Relaxed point defects in RhAsSe (P213)

Each is one defect in a periodic cell, named by the atoms that it adds and removes. Nearby atoms may have rearranged, and its site needn't be the most stable one. Unless it was free, the lattice is the bulk crystal's, which may come from another functional.

One interstitial H atom (As16HRh16Se16, charge +1), loosely relaxed in r2SCAN+rVV10:
49
Lattice="5.9488 -5.9488 -5.9488 5.9488 5.9488 -5.9488 5.9488 -5.9488 5.9488" pbc="T T T"
Se 12.583 -0.714 -9.633
Rh 8.941 0.032 -8.935
Se 9.618 -2.274 -8.225
As 11.189 0.707 -8.224
As 12.596 -2.274 -6.669
As 6.69 3.602 -6.676
Se 8.225 0.695 -6.642
Rh 11.859 -0.042 -5.992
Rh 8.88 -2.959 -5.928
Rh 14.832 -2.953 -5.926
Se 11.195 -3.694 -5.269
As 15.491 -6.664 -5.209
As 9.623 -0.725 -5.248
Se 12.587 -6.654 -3.685
As 8.201 -3.7 -3.699
As 14.167 -3.683 -3.685
Se 6.647 -0.71 -3.689
Se 12.601 -0.718 -3.689
As 8.219 2.266 -3.681
Rh 8.938 -5.925 -3.01
Rh 5.967 -3.008 -2.969
Rh 11.919 -3.016 -2.968
Rh 8.944 0.027 -3.015
Rh 5.968 2.943 -2.965
Se 9.615 -8.214 -2.279
As 11.183 -5.25 -2.282
Se 3.673 -2.269 -2.285
Se 9.6 -2.285 -2.301
As 5.244 0.703 -2.284
H 10.948 -1.039 -0.901
As 12.599 -8.22 -0.725
Se 8.217 -5.248 -0.699
As 6.644 -2.274 -0.73
Se 2.274 0.691 -0.702
Se 8.213 0.711 -0.71
Rh 11.821 -0.071 -0.081
Rh 11.858 -5.989 -0.044
Rh 2.959 -2.954 0.03
Rh 8.877 -2.954 0.024
Rh 5.911 -0.038 -0.047
Se 11.191 -9.638 0.671
As 9.62 -6.664 0.703
Se 5.251 -3.689 0.675
Se 11.191 -3.693 0.688
As 3.681 -0.717 0.708
As 8.219 -3.684 2.263
Rh 8.944 -5.924 2.941
Rh 5.973 -2.99 2.979
As 5.241 -5.21 3.602

One interstitial H atom (As16HRh16Se16, charge -1), loosely relaxed in r2SCAN+rVV10:
49
Lattice="5.9488 -5.9488 -5.9488 5.9488 5.9488 -5.9488 5.9488 -5.9488 5.9488" pbc="T T T"
Se 12.612 -0.763 -9.608
Rh 8.96 0.035 -8.961
Se 9.628 -2.261 -8.251
As 12.585 -2.263 -6.661
Se 14.174 -5.236 -6.647
Se 8.231 0.713 -6.649
Rh 8.909 -2.907 -5.958
Rh 11.862 -0.027 -5.986
Rh 14.825 -2.934 -5.938
Rh 8.88 3.015 -5.926
Se 11.179 -3.678 -5.253
As 9.629 -0.706 -5.24
H 7.19 -4.691 -4.713
As 8.09 -3.817 -3.822
Se 12.599 -6.65 -3.679
As 14.155 -3.677 -3.688
Se 6.658 -0.716 -3.682
Se 12.596 -0.7 -3.677
As 8.221 2.263 -3.684
Rh 8.98 -5.955 -2.988
Rh 8.954 0.034 -3.003
Rh 5.968 2.934 -2.952
Rh 5.955 -2.972 -2.931
Rh 11.916 -2.99 -2.95
Se 9.633 -8.231 -2.274
As 5.255 -5.237 -2.282
As 11.193 -5.235 -2.277
Se 3.65 -2.263 -2.283
Se 9.631 -2.254 -2.275
As 5.25 0.695 -2.281
Se 2.304 0.733 -0.765
As 12.598 -8.216 -0.716
Se 8.226 -5.222 -0.722
As 6.66 -2.258 -0.721
As 12.592 -2.245 -0.72
Rh 11.866 -5.977 -0.043
Rh 8.901 -2.927 0.018
Rh 5.919 -0.032 -0.039
Rh 11.873 -0.019 -0.027
Se 11.137 -9.602 0.699
As 9.62 -6.648 0.686
Se 5.251 -3.676 0.683
Se 11.203 -3.678 0.681
As 3.673 -0.701 0.699
As 9.64 -0.703 0.698
As 8.226 -3.678 2.249
Rh 8.959 -5.926 2.928
Rh 5.977 -3.007 2.991
As 5.244 -5.242 3.684

One interstitial H atom (As16HRh16Se16, atomic moments summing to 0.8 μB), loosely relaxed in r2SCAN+rVV10:
49
Lattice="5.9488 -5.9488 -5.9488 5.9488 5.9488 -5.9488 5.9488 -5.9488 5.9488" pbc="T T T"
Se 12.61 -0.747 -9.579
Rh 8.956 0.037 -8.948
Se 9.63 -2.262 -8.236
As 12.59 -2.257 -6.662
Se 14.178 -5.232 -6.644
Se 8.232 0.716 -6.643
Rh 11.859 -0.026 -5.983
Rh 5.952 -5.945 -5.944
Rh 8.905 -2.922 -5.938
Rh 14.823 -2.93 -5.934
Se 11.198 -3.678 -5.254
As 9.638 -6.655 -5.239
As 15.576 -6.648 -5.237
As 9.628 -0.703 -5.237
H 6.92 -4.924 -5
Se 12.602 -6.648 -3.679
As 8.174 -3.731 -3.736
As 14.161 -3.673 -3.682
Se 6.659 -0.703 -3.684
As 8.226 2.265 -3.679
Rh 8.965 -5.933 -2.993
Rh 11.919 -2.986 -2.953
Rh 8.955 0.029 -2.999
Rh 5.971 2.937 -2.951
Rh 5.968 -2.979 -2.944
Se 9.629 -8.218 -2.276
As 5.246 -5.227 -2.268
As 11.198 -5.232 -2.279
Se 3.666 -2.26 -2.28
Se 9.612 -2.274 -2.293
As 5.256 0.703 -2.276
Se 2.337 0.727 -0.753
As 12.608 -8.206 -0.72
Se 8.225 -5.224 -0.705
As 6.659 -2.261 -0.716
As 12.605 -2.258 -0.714
Rh 11.867 -5.974 -0.046
Rh 2.943 -2.934 0.028
Rh 8.901 -2.93 0.02
Rh 5.924 -0.034 -0.037
Se 11.146 -9.575 0.7
As 9.626 -6.648 0.69
Se 5.254 -3.677 0.688
Se 11.205 -3.677 0.684
Se 6.656 -6.645 2.274
As 8.23 -3.673 2.256
Rh 8.966 -5.921 2.927
Rh 5.98 -2.996 2.992
As 5.253 -5.231 3.677
